Relaxed point defects in In8Te12S3 (C2/c)

Each is one defect in a periodic cell, named by the atoms that it adds and removes. Nearby atoms may have rearranged, and its site needn't be the most stable one. Unless it was free, the lattice is the bulk crystal's, which may come from another functional.

One interstitial S atom (In32S13Te48, charge -3, atomic moments summing to 0.6 μB), loosely relaxed in r2SCAN+rVV10:
93
Lattice="-14.4234 0 -0.028 0 14.45 0 -6.9242 7.225 -14.2768" pbc="T T T"
Te -14.188 12.985 -14.175
S -17.947 14.505 -14.105
Te -6.89 20 -14.09
S -10.612 7.232 -14.041
Te -14.197 9.447 -14.026
In -18.964 8.713 -13.09
Te -6.964 17.158 -13.092
In -16.156 20.341 -13.139
In -11.722 15.902 -12.961
In -8.936 13.182 -12.904
Te -17.882 18.097 -12.853
Te -10.635 10.889 -12.766
In -19.295 12.724 -12.817
In -12.186 20.083 -12.786
In -8.309 9.284 -12.165
Te -17.422 10.827 -12.16
In -15.624 16.518 -12.121
Te -10.376 18.152 -12.049
S -6.977 18.083 -10.915
Te -19.183 7.041 -10.804
Te -12.903 7.458 -10.766
S -6.936 10.846 -10.765
Te -12.353 14.226 -10.818
Te -8.783 6.978 -10.719
Te -16.018 7.38 -10.739
Te -16.454 14.278 -10.675
Te -5.269 14.611 -10.681
S -14.334 18.076 -10.68
Te -8.321 14.681 -10.631
In -5.584 9.315 -9.361
Te -10.925 10.862 -9.385
In -12.852 16.533 -9.399
Te -18.289 18.075 -9.374
Te -10.543 18.105 -8.766
In -16.274 5.373 -8.719
In -9.056 12.773 -8.705
In -9.466 8.628 -8.601
Te -17.743 10.85 -8.58
In -12.282 5.929 -8.505
In -16.739 15.98 -8.419
In -5.044 13.106 -8.316
Te -14.235 9.464 -7.559
S -10.566 14.455 -7.452
Te -6.966 16.646 -7.459
S -17.728 7.157 -7.416
Te -14.268 12.958 -7.374
Te -7.032 5.7 -7.339
S -10.813 7.265 -6.992
Te -7.073 8.675 -7.011
Te -14.274 15.925 -7.004
Te -14.296 4.959 -6.86
Te -7.147 12.17 -6.793
S -3.548 14.45 -6.841
In -16.254 8.511 -5.916
In -9.072 15.751 -5.887
Te -10.795 3.581 -5.757
In -4.636 5.756 -5.793
In -11.856 13.057 -5.812
In -12.318 8.968 -5.633
Te -3.556 10.778 -5.534
In -5.098 16.082 -5.496
Te -3.157 3.547 -5.017
In -8.542 5.15 -4.969
Te -10.387 10.838 -5.039
In -15.686 12.401 -4.954
Te -12.87 7.016 -3.666
S -14.242 10.809 -3.707
Te -12.438 14.693 -3.654
S -7.14 3.617 -3.595
Te -15.784 7.004 -3.609
Te -9.257 7.449 -3.617
Te -4.973 7.429 -3.597
Te -8.789 14.199 -3.625
Te -5.453 14.143 -3.536
Te -1.8 14.701 -3.509
In -12.91 12.364 -2.261
Te -11.134 3.601 -2.157
In -5.737 5.151 -2.235
Te -3.671 10.716 -2.12
In -9.203 1.685 -1.669
Te -3.446 3.601 -1.479
Te -10.761 10.668 -1.51
In -9.71 5.843 -1.395
In -1.511 8.999 -1.358
In -2.373 13.036 -1.366
In -5.168 1.317 -1.326
In -12.906 8.528 -1.129
Te -14.385 5.302 -0.385
Te -7.146 12.208 -0.42
Te -14.407 1.498 -0.288
S -10.714 14.462 -0.332
S -3.34 7.358 -0.205
Te -7.222 8.728 -0.218

In in place of one Te atom (In33S12Te47, charge +1), loosely relaxed in r2SCAN+rVV10:
92
Lattice="-14.4234 0 -0.028 0 14.45 0 -6.9242 7.225 -14.2768" pbc="T T T"
Te -14.232 12.688 -14.199
Te -6.915 20.095 -14.163
S -17.775 14.298 -14.117
S -10.651 7.137 -14.027
Te -14.242 9.112 -13.959
Te -6.964 16.735 -13.927
In -8.909 13.04 -13.158
In -18.909 8.541 -13.003
In -16.084 20.424 -13.002
Te -10.683 10.85 -12.8
In -12.161 19.905 -12.699
Te -17.893 18.168 -12.637
In -15.274 16.884 -12.358
Te -17.389 10.761 -12.342
In -19.743 12.149 -12.337
In -8.394 9.248 -12.176
In -10.879 15.693 -12.221
Te -10.028 18.282 -12.027
Te -12.861 14.376 -10.867
Te -19.298 14.579 -10.88
Te -8.383 14.651 -10.912
Te -19.469 6.993 -10.772
S -6.963 10.843 -10.762
Te -16.389 14.416 -10.84
Te -15.571 7.509 -10.694
Te -12.589 7.462 -10.705
Te -9.224 7.14 -10.592
S -14.21 18.244 -10.603
Te -11.006 11.006 -9.434
Te -18.158 18.191 -9.391
In -5.5 9.298 -9.322
In -12.843 16.645 -9.253
In -9.154 12.96 -8.811
In -16.237 5.617 -8.708
Te -17.723 10.923 -8.595
Te -10.53 18.193 -8.591
In -16.674 16.016 -8.502
In -9.587 8.858 -8.389
In -5.012 13.214 -8.381
In -12.259 6.012 -8.29
Te -7.021 16.71 -7.574
Te -14.239 9.513 -7.509
S -10.619 14.578 -7.481
S -17.771 7.276 -7.419
Te -14.309 13.003 -7.368
Te -7.103 5.872 -7.309
Te -7.096 8.85 -6.999
Te -7.191 12.279 -6.965
S -3.549 14.559 -6.895
Te -14.324 15.971 -6.931
Te -14.359 5.034 -6.771
S -10.832 7.394 -6.794
In -16.288 8.583 -5.894
In -11.839 13.024 -5.926
In -9.061 15.82 -5.933
In -4.672 5.839 -5.823
In -5.109 16.242 -5.655
Te -10.8 3.624 -5.608
Te -3.607 10.838 -5.582
In -12.413 9.136 -5.475
Te -3.172 3.639 -5.057
Te -10.316 10.868 -5.126
In -15.701 12.401 -4.967
In -8.475 5.206 -4.909
S -14.275 10.801 -3.684
Te -8.534 14.173 -3.702
Te -5.569 14.243 -3.672
Te -12.317 14.616 -3.697
S -7.125 3.563 -3.641
Te -15.866 7.034 -3.555
Te -12.926 7.076 -3.57
Te -4.984 7.401 -3.541
Te -2.099 14.653 -3.544
Te -9.268 7.411 -3.326
Te -11.227 3.298 -2.334
In -12.88 12.327 -2.275
In -5.746 5.077 -2.225
Te -3.893 10.789 -2.234
In -9.218 1.515 -1.625
Te -3.474 3.505 -1.51
In -2.033 8.907 -1.464
Te -10.661 10.787 -1.365
In -5.194 1.239 -1.278
In -9.779 5.343 -1.313
In -2.42 12.968 -1.35
In -12.364 8.506 -1.198
Te -14.249 5.043 -0.418
In -8.403 8.078 -0.401
Te -14.408 1.397 -0.255
Te -7.163 12.043 -0.252
S -10.719 14.322 -0.317
S -3.589 7.315 -0.131

In in place of one Te atom (In33S12Te47, charge +3), relaxed in r2SCAN+rVV10:
92
Lattice="-14.4234 0 -0.028 0 14.45 0 -6.9242 7.225 -14.2768" pbc="T T T"
S -10.485 14.171 -14.217
S -17.883 14.663 -14.168
Te -6.962 20.143 -14.116
Te -14.132 13.046 -14.031
Te -6.863 16.855 -13.955
Te -14.185 9.326 -13.874
S -10.74 21.324 -13.939
In -16.115 20.482 -13.196
In -19.018 8.488 -13.099
Te -17.868 18.248 -12.953
In -19.399 13.081 -12.914
In -11.716 15.803 -12.767
Te -10.831 10.615 -12.644
Te -17.636 10.928 -12.532
In -9.056 12.74 -12.533
In -12.43 19.605 -12.441
In -15.668 16.636 -12.184
In -8.481 9.057 -12.087
Te -10.211 18.009 -11.971
S -7.122 10.751 -10.885
Te -19.297 6.946 -10.842
Te -15.684 7.418 -10.755
Te -16.418 14.354 -10.79
S -14.168 18.12 -10.785
Te -12.734 7.379 -10.722
Te -5.455 14.726 -10.676
Te -9.132 6.853 -10.598
Te -12.298 14.147 -10.64
Te -8.426 14.631 -10.595
In -5.658 9.268 -9.516
Te -17.712 10.861 -9.492
In -12.838 16.52 -9.361
Te -10.936 10.822 -9.257
Te -18.205 18.143 -9.326
In -16.305 5.567 -8.685
Te -10.54 18.095 -8.696
In -9.455 8.614 -8.472
In -9.07 12.736 -8.548
In -4.936 12.983 -8.497
In -16.714 15.973 -8.535
In -12.304 5.926 -8.346
Te -14.165 9.592 -7.633
S -17.86 7.233 -7.454
Te -6.949 16.694 -7.499
Te -14.261 13.134 -7.437
S -10.534 14.461 -7.374
Te -7.02 5.733 -7.297
Te -6.993 8.73 -7.045
S -3.517 14.407 -6.955
Te -14.331 16.09 -6.998
Te -14.394 5.026 -6.771
S -10.799 7.241 -6.849
Te -6.991 12.133 -6.845
In -16.438 8.882 -6.317
In -9.006 15.777 -5.897
In -4.654 5.767 -5.769
In -11.935 13.155 -5.76
Te -10.784 3.556 -5.719
In -12.324 8.93 -5.652
In -4.993 16.11 -5.664
Te -3.666 10.897 -5.301
In -15.898 12.698 -5.223
In -8.571 5.181 -4.962
Te -10.481 10.903 -4.996
Te -3.184 3.598 -4.879
S -14.384 11.062 -3.812
Te -12.493 14.882 -3.662
Te -13.165 7.163 -3.637
Te -1.906 7.413 -3.578
Te -8.92 7.553 -3.597
Te -5.51 14.235 -3.587
Te -8.522 14.272 -3.586
S -7.267 3.602 -3.473
Te -4.994 7.44 -3.487
Te -2.246 14.622 -3.366
In -2.227 10.355 -2.784
In -13.016 12.57 -2.284
In -5.772 5.067 -2.086
In -8.949 1.936 -1.764
Te -10.683 10.995 -1.709
Te -11.073 3.719 -1.525
In -12.36 8.758 -1.509
Te -3.546 3.446 -1.354
In -9.514 6.024 -1.395
In -2.563 12.718 -1.255
In -5.198 1.108 -1.118
In -1.37 7.607 -0.782
S -10.618 14.577 -0.45
Te -7.1 12.125 -0.406
Te -0.144 5.067 -0.272
Te -0.122 1.342 -0.225
Te -7.116 8.794 -0.172

In in place of one Te atom (In33S12Te47, charge +5), loosely relaxed in r2SCAN+rVV10:
92
Lattice="-14.4234 0 -0.028 0 14.45 0 -6.9242 7.225 -14.2768" pbc="T T T"
Te -14.166 12.991 -14.138
S -17.844 14.319 -14.111
Te -6.928 20.313 -13.971
S -10.706 7.369 -13.894
Te -14.259 9.571 -13.906
Te -6.903 16.585 -13.859
In -16.26 20.384 -13.184
In -8.938 13.178 -13.111
In -18.995 8.624 -12.957
In -11.762 15.782 -12.991
Te -17.941 18.1 -12.869
Te -10.698 10.966 -12.822
In -19.447 12.835 -12.748
In -12.339 20.214 -12.718
In -8.494 9.376 -12.052
In -15.705 16.53 -12.126
Te -10.419 18.194 -12.142
Te -17.476 10.903 -12.022
Te -19.238 6.92 -10.793
Te -15.982 7.361 -10.753
Te -12.025 14.175 -10.755
Te -8.836 7.032 -10.657
Te -12.97 7.594 -10.71
S -7.015 10.891 -10.716
Te -16.193 14.193 -10.746
Te -8.565 14.613 -10.702
Te -5.594 14.703 -10.72
S -14.37 18.093 -10.683
In -12.946 16.44 -9.457
In -5.776 9.179 -9.432
Te -17.77 10.772 -9.259
Te -10.61 18.127 -9.306
Te -10.955 10.828 -9.202
Te -18.289 17.901 -9.226
In -16.183 5.159 -8.976
In -8.96 12.646 -8.69
In -12.244 5.945 -8.582
In -9.465 8.612 -8.455
In -5.045 13.032 -8.541
In -16.687 15.751 -8.513
S -17.687 7.084 -7.562
Te -7.096 16.71 -7.518
Te -14.168 9.597 -7.408
S -10.494 14.424 -7.396
Te -7.018 5.711 -7.348
Te -14.285 12.862 -7.312
Te -7.004 8.662 -6.954
Te -14.256 15.849 -7.02
Te -14.318 5.068 -6.885
S -10.76 7.086 -6.932
S -3.591 14.282 -6.911
Te -6.994 12.107 -6.799
In -15.7 7.631 -6.251
In -4.561 5.712 -5.928
In -11.719 12.877 -5.912
In -9.065 15.746 -5.846
In -5.041 16.125 -5.796
In -12.194 8.759 -5.596
Te -10.745 3.598 -5.16
Te -3.164 3.521 -4.947
In -8.351 5.196 -4.927
Te -10.348 10.7 -4.902
In -3.995 11.711 -4.647
In -14.949 12.902 -4.59
Te -4.804 7.436 -3.686
Te -12.614 14.439 -3.681
Te -13.024 6.956 -3.583
Te -8.864 7.554 -3.619
Te -8.559 14.174 -3.571
Te -5.647 14.333 -3.581
S -7.116 3.598 -3.476
Te -1.746 7.053 -3.488
Te -2.39 14.628 -3.494
S -14.498 10.798 -3.376
Te -11.116 3.575 -2.406
In -5.703 5.228 -2.196
In -12.944 12.238 -1.962
In -9.038 1.767 -1.693
In -1.765 9.241 -1.651
In -9.561 5.897 -1.553
Te -3.453 3.616 -1.529
Te -10.639 10.701 -1.543
Te -3.979 10.898 -1.522
In -12.424 8.452 -1.315
In -5.23 1.432 -1.186
In -2.414 13.155 -1.115
Te -14.351 4.901 -0.41
Te -7.2 12.28 -0.396
S -10.733 14.626 -0.384
S -3.388 7.372 -0.322
Te -14.445 1.661 -0.188
Te -7.24 8.726 -0.185

In in place of one Te atom (In33S12Te47, charge -1), loosely relaxed in r2SCAN+rVV10:
92
Lattice="-14.4234 0 -0.028 0 14.45 0 -6.9242 7.225 -14.2768" pbc="T T T"
Te -14.167 12.949 -14.151
S -17.882 14.444 -14.131
S -10.753 7.331 -13.965
Te -14.226 9.487 -13.965
Te -6.929 20.383 -14.023
Te -6.965 16.467 -13.845
In -16.155 20.311 -13.068
In -18.896 8.717 -12.972
In -8.919 12.988 -12.86
In -11.789 15.833 -12.913
In -19.344 12.766 -12.803
Te -17.916 18.098 -12.846
In -12.165 19.932 -12.803
Te -10.689 10.784 -12.723
Te -17.321 10.93 -12.714
Te -10.217 18.04 -12.434
In -15.639 16.504 -12.122
In -8.376 9.249 -12.023
Te -19.247 7.038 -10.789
S -14.179 18.034 -10.809
Te -9.028 6.922 -10.697
Te -15.756 7.4 -10.732
Te -12.79 7.372 -10.748
S -6.992 10.822 -10.707
Te -16.406 14.238 -10.716
Te -12.167 14.182 -10.723
Te -8.393 14.603 -10.634
Te -5.438 14.576 -10.649
In -5.462 9.36 -9.362
In -12.785 16.525 -9.407
Te -10.94 10.825 -9.261
Te -18.165 18.122 -9.278
Te -17.638 10.851 -8.832
Te -10.511 18.06 -8.658
In -16.33 5.611 -8.583
In -9.017 12.701 -8.621
In -12.258 5.809 -8.477
In -9.431 8.618 -8.532
In -16.7 15.911 -8.499
In -4.926 12.935 -8.351
Te -14.318 9.501 -7.462
Te -6.997 16.644 -7.487
Te -14.302 13.003 -7.363
S -10.547 14.385 -7.385
Te -7.037 5.785 -7.335
S -17.78 7.314 -7.344
S -10.789 7.188 -6.962
Te -7.035 8.747 -7.01
Te -14.268 15.978 -7.025
S -3.546 14.443 -6.864
Te -14.313 4.948 -6.834
Te -7.073 12.132 -6.756
In -9.075 15.767 -5.909
In -4.663 5.82 -5.778
In -16.385 8.744 -5.783
In -11.916 12.962 -5.84
In -12.292 8.821 -5.745
Te -10.795 3.579 -5.569
In -5.063 16.114 -5.597
Te -3.682 10.892 -5.091
Te -3.221 3.609 -4.952
In -8.489 5.191 -4.963
In -15.919 12.727 -5.049
Te -10.498 10.76 -4.942
Te -15.826 6.906 -3.656
Te -12.912 6.988 -3.652
S -7.134 3.618 -3.597
Te -9.222 7.449 -3.559
Te -8.752 14.237 -3.568
Te -5.754 14.237 -3.581
Te -12.136 14.624 -3.617
Te -4.983 7.468 -3.545
S -14.63 11.05 -3.538
Te -1.805 15.006 -3.48
Te -11.121 3.581 -2.395
In -2.757 10.859 -2.421
In -5.743 5.159 -2.227
In -13.101 12.452 -2.14
Te -10.797 10.816 -1.578
In -9.254 1.718 -1.535
Te -3.494 3.561 -1.469
In -9.659 5.742 -1.389
In -5.263 1.345 -1.31
In -12.487 8.528 -1.334
In -2.082 8.504 -1.331
In -2.448 13.296 -1.312
Te -14.411 4.93 -0.35
Te -7.176 12.199 -0.429
S -10.71 14.457 -0.284
Te -14.389 1.635 -0.178
Te -7.228 8.671 -0.225
S -3.593 6.978 -0.094

In in place of one Te atom (In33S12Te47, charge -3), loosely relaxed in r2SCAN+rVV10:
92
Lattice="-14.4234 0 -0.028 0 14.45 0 -6.9242 7.225 -14.2768" pbc="T T T"
S -10.586 7.241 -14.115
Te -14.109 12.929 -14.127
Te -6.863 20.124 -14.13
Te -14.115 9.447 -13.977
S -17.91 14.297 -13.937
Te -6.969 16.691 -13.932
In -8.892 13.167 -13.075
In -18.876 8.588 -12.976
In -11.648 15.925 -12.987
In -16.064 20.256 -12.986
Te -10.609 10.891 -12.819
In -12.039 20.004 -12.841
Te -17.828 18.025 -12.711
In -19.491 12.421 -12.579
Te -17.302 10.782 -12.488
In -8.323 9.292 -12.124
Te -10.183 18.112 -12.119
In -15.544 16.392 -12.045
Te -19.334 6.985 -10.77
Te -12.667 7.406 -10.756
S -6.847 10.839 -10.828
Te -12.112 14.262 -10.807
S -14.188 18.013 -10.762
Te -9.146 7.073 -10.68
Te -15.626 7.407 -10.722
Te -16.384 14.143 -10.663
Te -5.426 14.555 -10.696
Te -8.391 14.658 -10.735
Te -10.958 10.916 -9.453
In -5.45 9.321 -9.355
Te -18.107 18.068 -9.384
In -12.779 16.53 -9.348
In -9.128 12.832 -8.687
Te -10.525 18.161 -8.651
In -16.293 5.585 -8.623
Te -17.745 10.887 -8.571
In -16.66 15.861 -8.472
In -9.575 8.724 -8.44
In -12.244 5.992 -8.332
In -5.021 13.043 -8.303
Te -14.311 9.498 -7.493
Te -7.019 16.679 -7.497
S -17.756 7.251 -7.429
Te -14.281 12.765 -7.38
S -10.612 14.496 -7.413
Te -7.095 5.826 -7.327
Te -7.096 8.789 -7.04
Te -14.237 15.791 -7.031
Te -14.318 5.01 -6.818
S -10.918 7.422 -6.837
Te -7.207 12.195 -6.813
S -3.597 14.5 -6.846
In -11.916 12.949 -5.903
In -9.103 15.827 -5.913
In -4.639 5.86 -5.835
In -16.677 9.002 -5.763
Te -10.82 3.634 -5.652
In -5.108 16.166 -5.568
In -12.69 9.308 -5.291
In -4.397 10.903 -5.173
Te -10.374 10.793 -5.104
In -16.215 12.261 -5.106
Te -3.193 3.619 -5.044
In -8.53 5.216 -4.94
Te -15.7 7.002 -3.664
S -7.144 3.616 -3.624
Te -12.788 7.03 -3.611
Te -5.06 7.484 -3.616
S -14.28 10.786 -3.639
Te -5.758 14.242 -3.603
Te -8.863 14.254 -3.587
Te -12.075 14.556 -3.595
Te -15.994 14.73 -3.584
Te -9.335 7.426 -3.485
Te -11.085 3.553 -2.277
In -5.74 5.169 -2.27
In -12.869 12.231 -2.233
Te -3.812 10.833 -2.021
In -1.862 8.897 -1.671
Te -3.44 3.609 -1.553
In -9.213 1.689 -1.481
In -2.305 13.1 -1.481
In -5.142 1.345 -1.369
Te -10.622 10.678 -1.43
In -9.67 5.729 -1.275
In -12.386 8.423 -1.176
Te -14.336 4.996 -0.41
Te -7.106 12.173 -0.372
S -3.434 7.267 -0.301
Te -14.349 1.424 -0.233
Te -7.185 8.655 -0.181
S -10.621 14.358 -0.247

In in place of one Te atom (In33S12Te47, charge +2, atomic moments summing to 0.6 μB), loosely relaxed in r2SCAN+rVV10:
92
Lattice="-14.4234 0 -0.028 0 14.45 0 -6.9242 7.225 -14.2768" pbc="T T T"
Te -14.248 12.567 -14.229
Te -6.914 20.1 -14.158
S -17.774 14.337 -14.134
S -10.67 7.144 -14.005
Te -14.233 9.3 -14.01
Te -6.961 16.737 -13.923
In -8.9 13.058 -13.146
In -18.905 8.536 -12.993
In -16.099 20.357 -12.955
Te -10.662 10.86 -12.775
Te -17.866 18.102 -12.671
In -12.177 19.866 -12.682
Te -17.403 10.768 -12.323
In -19.77 12.134 -12.32
In -8.382 9.239 -12.171
In -10.882 15.702 -12.226
In -15.31 16.711 -12.22
Te -10.018 18.284 -12.016
Te -12.863 14.382 -10.886
Te -19.321 14.573 -10.87
Te -8.383 14.66 -10.897
Te -19.501 6.981 -10.778
Te -16.413 14.351 -10.788
Te -15.54 7.513 -10.715
Te -12.541 7.455 -10.706
S -6.967 10.835 -10.742
S -14.172 18.225 -10.664
Te -9.238 7.137 -10.584
Te -11.003 11.004 -9.434
Te -18.137 18.182 -9.404
In -5.486 9.285 -9.313
In -12.827 16.642 -9.25
In -9.147 12.957 -8.808
In -16.245 5.641 -8.719
Te -17.724 10.929 -8.585
Te -10.519 18.196 -8.597
In -16.684 16.016 -8.459
In -9.579 8.862 -8.379
In -5.027 13.212 -8.36
In -12.246 6.02 -8.273
Te -7.018 16.712 -7.583
Te -14.229 9.526 -7.512
S -10.627 14.572 -7.485
S -17.777 7.29 -7.436
Te -14.304 12.987 -7.358
Te -7.093 5.871 -7.314
Te -7.089 8.849 -6.992
Te -7.201 12.27 -6.947
S -3.561 14.553 -6.874
Te -14.312 15.962 -6.934
Te -14.364 5.045 -6.79
S -10.82 7.398 -6.775
In -9.06 15.812 -5.95
In -16.288 8.595 -5.913
In -11.836 13.026 -5.915
In -4.658 5.829 -5.848
In -5.117 16.256 -5.652
Te -10.791 3.626 -5.621
Te -3.614 10.841 -5.576
In -12.417 9.123 -5.469
Te -3.157 3.635 -5.072
Te -10.325 10.864 -5.101
In -15.711 12.401 -4.959
In -8.458 5.178 -4.924
S -14.287 10.802 -3.673
Te -8.525 14.18 -3.702
Te -5.553 14.255 -3.665
Te -12.331 14.626 -3.691
S -7.115 3.54 -3.644
Te -15.934 7.053 -3.553
Te -12.998 7.061 -3.59
Te -4.934 7.391 -3.548
Te -2.106 14.656 -3.535
Te -9.209 7.421 -3.342
Te -11.257 3.309 -2.334
In -5.708 5.055 -2.264
In -12.899 12.335 -2.277
Te -3.905 10.804 -2.223
In -9.251 1.525 -1.662
Te -3.437 3.518 -1.498
In -2.044 8.93 -1.446
Te -10.655 10.775 -1.402
In -5.141 1.261 -1.292
In -9.829 5.381 -1.343
In -2.429 12.978 -1.333
In -12.394 8.508 -1.242
In -8.44 8.14 -0.487
Te -14.249 5.052 -0.413
Te -14.4 1.402 -0.253
Te -7.157 12.158 -0.303
S -10.671 14.334 -0.287
S -3.592 7.315 -0.126

In in place of one Te atom (In33S12Te47, charge -2, atomic moments summing to 0.6 μB), loosely relaxed in r2SCAN+rVV10:
92
Lattice="-14.4234 0 -0.028 0 14.45 0 -6.9242 7.225 -14.2768" pbc="T T T"
S -10.603 7.239 -14.087
Te -14.118 12.953 -14.132
Te -6.871 20.11 -14.126
Te -14.137 9.445 -13.983
S -17.946 14.291 -13.962
Te -6.993 16.698 -13.911
In -8.894 13.143 -13.068
In -18.886 8.586 -13.002
In -11.682 15.919 -12.963
In -16.075 20.256 -12.979
Te -10.615 10.877 -12.826
In -12.058 19.986 -12.812
Te -17.834 18.031 -12.683
In -19.509 12.416 -12.6
Te -17.317 10.783 -12.52
In -8.329 9.278 -12.152
Te -10.193 18.098 -12.118
In -15.547 16.395 -12.033
S -6.843 10.838 -10.871
Te -19.309 6.983 -10.777
Te -12.687 7.414 -10.757
Te -12.142 14.246 -10.791
Te -9.117 7.06 -10.692
Te -15.647 7.413 -10.72
Te -16.403 14.145 -10.663
Te -5.416 14.56 -10.713
Te -8.379 14.667 -10.748
S -14.193 18.002 -10.733
Te -10.943 10.919 -9.461
In -5.455 9.329 -9.382
In -12.799 16.506 -9.317
Te -18.097 18.085 -9.347
In -9.146 12.864 -8.705
In -16.3 5.623 -8.593
Te -17.752 10.887 -8.584
Te -10.548 18.143 -8.636
In -9.555 8.725 -8.479
In -16.661 15.854 -8.466
In -12.251 5.979 -8.354
In -5.03 13.05 -8.326
Te -14.226 9.522 -7.547
Te -7.032 16.717 -7.515
S -17.758 7.326 -7.396
S -10.609 14.502 -7.401
Te -7.08 5.839 -7.329
Te -14.281 12.759 -7.345
Te -7.089 8.796 -7.062
Te -14.264 15.789 -6.988
S -10.88 7.4 -6.865
S -3.612 14.484 -6.851
Te -14.316 5.036 -6.805
Te -7.218 12.213 -6.842
In -16.545 9.09 -5.883
In -11.896 12.972 -5.861
In -9.084 15.828 -5.901
In -4.646 5.899 -5.807
Te -10.807 3.629 -5.632
In -5.096 16.213 -5.624
In -12.519 9.201 -5.406
Te -3.182 3.657 -5.053
Te -10.325 10.829 -5.089
In -4.475 10.877 -5.119
In -15.981 12.035 -4.97
In -8.527 5.229 -4.94
Te -15.741 7.123 -3.736
S -7.108 3.651 -3.641
Te -12.784 7.032 -3.606
Te -5.134 7.542 -3.622
S -14.168 10.746 -3.604
Te -8.693 14.26 -3.595
Te -5.689 14.273 -3.627
Te -12.143 14.596 -3.603
Te -1.862 14.575 -3.61
Te -9.345 7.432 -3.481
Te -11.091 3.534 -2.286
In -5.736 5.205 -2.261
In -12.817 12.288 -2.212
Te -3.844 10.799 -1.98
Te -3.451 3.611 -1.562
In -1.912 8.851 -1.61
In -9.226 1.657 -1.492
Te -10.616 10.677 -1.398
In -2.339 13.034 -1.384
In -5.154 1.35 -1.337
In -9.685 5.709 -1.271
In -12.417 8.453 -1.181
Te -14.348 5.001 -0.436
Te -7.115 12.169 -0.359
Te -14.365 1.405 -0.26
S -3.466 7.242 -0.278
S -10.634 14.336 -0.262
Te -7.203 8.675 -0.185

In in place of one S atom (In33S11Te48, charge +1), loosely relaxed in r2SCAN+rVV10:
92
Lattice="-14.4234 0 -0.028 0 14.45 0 -6.9242 7.225 -14.2768" pbc="T T T"
Te -6.998 20.187 -14.169
S -10.7 7.201 -14.134
Te -14.167 12.967 -14.119
S -17.825 14.532 -14.149
Te -14.242 9.515 -13.925
Te -6.983 16.698 -13.922
In -19.102 8.597 -13.035
In -19.334 12.906 -13.019
In -9.002 13.102 -13.045
In -16.143 20.438 -13.013
Te -10.77 10.89 -12.884
In -11.77 15.866 -12.92
In -12.147 19.928 -12.886
Te -17.91 18.177 -12.791
In -8.343 9.427 -12.11
In -15.712 16.499 -12.115
Te -10.275 18.058 -12.135
Te -17.808 10.824 -12.033
Te -9.365 7.054 -10.769
Te -5.476 7.12 -10.786
Te -12.392 7.398 -10.775
Te -15.574 7.44 -10.718
Te -16.422 14.22 -10.706
Te -12.234 14.223 -10.736
Te -8.407 14.578 -10.711
Te -5.449 14.576 -10.725
S -14.264 18.042 -10.715
In -6.349 10.651 -10.418
Te -10.866 10.893 -9.356
In -12.838 16.493 -9.293
Te -18.192 18.142 -9.317
In -15.845 5.113 -9.205
In -4.748 8.715 -8.623
In -9.106 12.844 -8.553
Te -10.572 18.104 -8.632
In -9.417 8.687 -8.501
In -16.811 15.864 -8.477
Te -17.458 10.962 -8.397
In -5.106 12.921 -8.421
In -12.25 5.944 -8.345
Te -14.16 9.494 -7.503
Te -7.026 16.719 -7.524
S -17.613 7.117 -7.415
S -10.59 14.513 -7.373
Te -7.08 5.737 -7.321
Te -14.262 12.96 -7.338
Te -14.368 15.924 -6.971
Te -14.402 5.06 -6.851
S -10.738 7.281 -6.889
Te -7.083 8.698 -6.89
S -3.683 14.399 -6.915
Te -7.156 12.177 -6.712
In -16.21 8.57 -5.882
In -9.079 15.863 -5.89
In -4.65 5.736 -5.841
In -11.86 12.998 -5.813
Te -10.849 3.623 -5.659
In -12.24 8.957 -5.606
In -5.113 16.118 -5.629
Te -3.511 10.837 -5.447
Te -3.19 3.543 -5.015
Te -10.334 10.84 -4.984
In -8.554 5.193 -4.946
In -15.633 12.441 -4.902
S -7.192 3.623 -3.585
Te -15.855 7.016 -3.576
Te -12.883 7.041 -3.603
Te -4.985 7.423 -3.646
Te -9.189 7.506 -3.575
S -14.263 10.856 -3.587
Te -8.769 14.308 -3.565
Te -5.811 14.255 -3.602
Te -12.183 14.698 -3.632
Te -1.964 14.73 -3.568
Te -11.166 3.653 -2.196
In -5.785 5.17 -2.241
Te -3.915 10.782 -2.221
In -12.912 12.426 -2.217
In -9.267 1.782 -1.518
Te -3.535 3.564 -1.536
In -2.01 8.91 -1.496
Te -10.647 10.846 -1.502
In -9.598 5.806 -1.431
In -12.441 8.654 -1.35
In -2.46 13.023 -1.449
In -5.305 1.334 -1.301
Te -14.512 1.407 -0.355
Te -14.45 4.961 -0.418
Te -7.23 12.193 -0.394
S -3.53 7.25 -0.262
S -10.727 14.48 -0.27
Te -7.256 8.722 -0.171
